Relaxed structures: Fm-3m NaBr(110) on I4/mmm Na2HgO2(110)

4 cells of NaBr(110) on 3 of Na2HgO2(110), with [1-1-2] along [1-1-1]; the film is strained by −1.5% and −2.1% in the plane and +1.5% along its normal. The learned potential PET-MAD placed the film on the substrate, for up to three pairs of terminations. DFT then relaxed up to 6 Å on each side of the interface, with the rest of the substrate held and the rest of the film rigid, and the same atoms of each slab alone.

The interface (36 Br, 24 Hg, 84 Na and 48 O atoms), relaxed in r2SCAN+rVV10:
192
Lattice="2.3681 6.656 0 -11.8405 6.656 0 0 0 50.4" pbc="T T F"
O -2.369 1.974 7.125
O -4.735 4.679 7.127
O 0.002 4.679 7.127
Hg -9.465 6.654 7.063
Hg -4.729 6.654 7.063
Hg 0.007 6.654 7.063
O -9.473 8.63 7.125
O -4.737 8.63 7.125
O -7.103 11.335 7.127
Na 0 2.398 7.178
Na -7.102 4.255 7.182
Na -2.365 4.255 7.182
Na -7.104 9.054 7.178
Na -2.368 9.054 7.178
Na -9.47 10.911 7.182
O -0.001 1.984 9.532
Na -2.369 2.349 9.532
Na -4.735 4.306 9.532
Na 0.001 4.306 9.532
O -7.104 4.67 9.536
O -2.367 4.67 9.536
Hg -11.837 6.655 9.529
Hg -7.101 6.655 9.529
Hg -2.365 6.655 9.529
O -7.106 8.64 9.532
O -2.369 8.64 9.532
Na -9.473 9.005 9.532
Na -4.737 9.005 9.532
Na -7.103 10.962 9.532
O -9.472 11.326 9.536
O -2.368 1.995 11.908
Na 0 2.365 11.908
Na -7.104 4.291 11.908
Na -2.368 4.291 11.908
O -4.736 4.661 11.908
O 0 4.661 11.908
Hg -9.472 6.656 11.908
Hg -4.736 6.656 11.908
Hg 0 6.656 11.908
O -9.472 8.651 11.908
O -4.736 8.651 11.908
Na -7.104 9.021 11.908
Na -2.368 9.021 11.908
Na -9.472 10.947 11.908
O -7.104 11.317 11.908
Hg 0 0 14.276
O 0 1.995 14.276
Na -2.368 2.365 14.276
Na -4.736 4.291 14.276
Na 0 4.291 14.276
O -7.104 4.661 14.276
O -2.368 4.661 14.276
Hg -7.104 6.656 14.276
Hg -2.368 6.656 14.276
O -7.104 8.651 14.276
O -2.368 8.651 14.276
Na -9.472 9.021 14.276
Na -4.736 9.021 14.276
Na -7.104 10.947 14.276
O -9.472 11.317 14.276
O -2.368 1.995 16.644
Na 0 2.365 16.644
Na -7.104 4.291 16.644
Na -2.368 4.291 16.644
O -4.736 4.661 16.644
O 0 4.661 16.644
Hg -9.472 6.656 16.644
Hg -4.736 6.656 16.644
Hg 0 6.656 16.644
O -9.472 8.651 16.644
O -4.736 8.651 16.644
Na -7.104 9.021 16.644
Na -2.368 9.021 16.644
Na -9.472 10.947 16.644
O -7.104 11.317 16.644
Hg 0 0 19.012
O 0 1.995 19.012
Na -2.368 2.365 19.012
Na -4.736 4.291 19.012
Na 0 4.291 19.012
O -7.104 4.661 19.012
O -2.368 4.661 19.012
Hg -7.104 6.656 19.012
Hg -2.368 6.656 19.012
O -7.104 8.651 19.012
O -2.368 8.651 19.012
Na -9.472 9.021 19.012
Na -4.736 9.021 19.012
Na -7.104 10.947 19.012
O -9.472 11.317 19.012
O -2.335 1.969 21.341
Na -7.093 4.326 21.268
O -4.663 4.673 21.328
Hg -4.736 6.658 21.341
O -4.809 8.644 21.328
Na -2.378 8.991 21.268
O -7.136 11.348 21.338
Na -2.361 4.287 21.406
Na -7.111 9.03 21.406
Na -0.005 2.354 21.524
Hg -9.477 6.665 21.483
Hg 0.006 6.653 21.483
Na -9.466 10.964 21.522
O -0.011 4.675 21.638
O -9.46 8.643 21.64
O -7.043 4.826 23.45
O -2.429 8.497 23.451
Na -4.849 4.18 23.63
Na -4.622 9.142 23.628
Na -2.585 2.307 23.684
Na -6.886 11.013 23.68
Hg -2.544 6.556 23.76
Hg -6.927 6.766 23.76
Hg 0.002 0.007 23.957
O -0.335 1.948 24.019
O -9.134 11.378 24.016
Na -0.134 4.26 24.082
O -2.623 4.584 24.106
O -6.847 8.739 24.106
Na -9.334 9.064 24.084
Na -0.955 1.725 26.434
Br -5.917 3.337 26.372
Na -3.282 4.869 26.359
Br -8.633 6.631 26.37
Br -0.831 6.699 26.365
Na -6.185 8.459 26.359
Na -8.509 11.607 26.437
Br 1.188 3.338 26.682
Br -4.732 6.665 28.268
Na -7.116 4.997 28.378
Na -2.348 8.334 28.377
Br -2.325 3.333 28.511
Br -7.139 9.997 28.511
Br 0.004 0.01 28.593
Na 0.018 5.037 28.617
Na -9.483 8.295 28.618
Na -1.192 1.679 30.65
Br -5.916 3.337 30.571
Na -3.584 5.018 30.572
Br -8.237 6.639 30.61
Br -1.227 6.692 30.609
Na -5.88 8.313 30.572
Na -8.272 11.653 30.649
Br 1.188 3.338 30.688
Br 0.004 0.009 32.732
Br -2.364 3.337 32.732
Na -7.1 5.002 32.732
Na 0.004 5.002 32.732
Br -4.732 6.665 32.732
Na -9.468 8.329 32.732
Na -2.364 8.329 32.732
Br -7.1 9.993 32.732
Na -1.18 1.673 34.845
Br -5.916 3.338 34.845
Br 1.188 3.337 34.845
Na -3.548 5.001 34.845
Br -8.284 6.665 34.845
Br -1.18 6.665 34.845
Na -5.916 8.329 34.845
Na -8.284 11.658 34.845
Br 0.004 0.009 36.958
Br -2.364 3.337 36.958
Na -7.1 5.002 36.958
Na 0.004 5.002 36.958
Br -4.732 6.665 36.958
Na -9.468 8.329 36.958
Na -2.364 8.329 36.958
Br -7.1 9.993 36.958
Na -1.181 1.675 39.035
Na -3.549 5.003 39.035
Na -5.917 8.331 39.035
Na -8.286 11.659 39.035
Br -5.914 3.337 39.088
Br -8.282 6.665 39.088
Br -1.177 6.665 39.088
Br -10.65 9.993 39.088
Br -2.359 3.342 41.139
Br -11.831 6.67 41.139
Br -4.727 6.67 41.139
Br -7.095 9.998 41.139
Na -7.092 5.005 41.272
Na 0.012 5.005 41.272
Na -9.46 8.333 41.272
Na -2.356 8.333 41.272
Na -1.175 1.68 43.113
Na -3.543 5.008 43.113
Na -5.911 8.336 43.113
Na -8.279 11.664 43.113
Br -5.906 3.338 43.352
Br -8.274 6.666 43.352
Br -1.17 6.666 43.352
Br -10.643 9.994 43.352

The strained slab of Fm-3m NaBr(110) alone (36 Br and 36 Na atoms), relaxed in r2SCAN+rVV10:
72
Lattice="2.3681 6.656 0 -11.8405 6.656 0 0 0 30.24" pbc="T T F"
Br -5.91 3.333 6.615
Br -8.279 6.663 6.615
Br -1.176 6.662 6.617
Br -10.646 9.99 6.616
Na -1.179 1.675 6.848
Na -3.548 5.005 6.848
Na -5.915 8.333 6.849
Na -8.284 11.661 6.847
Na -7.097 5.001 8.678
Na 0.006 5.002 8.682
Na -9.464 8.328 8.685
Na -2.36 8.328 8.689
Br 0.004 0.009 8.825
Br -2.363 3.338 8.823
Br -4.732 6.665 8.826
Br -7.099 9.995 8.824
Na -1.179 1.675 10.929
Br -5.916 3.335 10.88
Na -3.549 5.001 10.929
Br -8.284 6.664 10.879
Br -1.179 6.665 10.881
Na -5.919 8.33 10.93
Br -10.651 9.992 10.88
Na -8.284 11.659 10.929
Br 0.004 0.009 13.005
Br -2.364 3.337 13.005
Na -7.101 5.001 13.005
Na 0.004 5.001 13.005
Br -4.732 6.665 13.005
Na -9.469 8.329 13.005
Na -2.364 8.329 13.005
Br -7.101 9.993 13.005
Na -1.18 1.673 15.118
Br -5.917 3.337 15.118
Br 1.188 3.337 15.118
Na -3.548 5.001 15.118
Br -8.285 6.665 15.118
Br -1.18 6.665 15.118
Na -5.917 8.329 15.118
Na -8.285 11.657 15.118
Br 0.004 0.009 17.23
Br -2.364 3.337 17.23
Na -7.101 5.001 17.23
Na 0.004 5.001 17.23
Br -4.732 6.665 17.23
Na -9.469 8.329 17.23
Na -2.364 8.329 17.23
Br -7.101 9.993 17.23
Na -1.181 1.675 19.307
Na -3.55 5.003 19.307
Na -5.918 8.331 19.307
Na -8.286 11.659 19.307
Br -5.914 3.336 19.36
Br -8.282 6.665 19.36
Br -1.178 6.665 19.36
Br -10.65 9.992 19.36
Br -2.359 3.341 21.412
Br -11.832 6.669 21.412
Br -4.727 6.669 21.412
Br -7.096 9.997 21.412
Na -7.093 5.004 21.544
Na 0.012 5.004 21.544
Na -9.461 8.332 21.544
Na -2.356 8.332 21.544
Na -1.175 1.68 23.386
Na -3.543 5.008 23.386
Na -5.911 8.336 23.386
Na -8.279 11.664 23.386
Br -5.907 3.337 23.625
Br -8.275 6.665 23.625
Br -1.17 6.665 23.625
Br -10.643 9.993 23.625
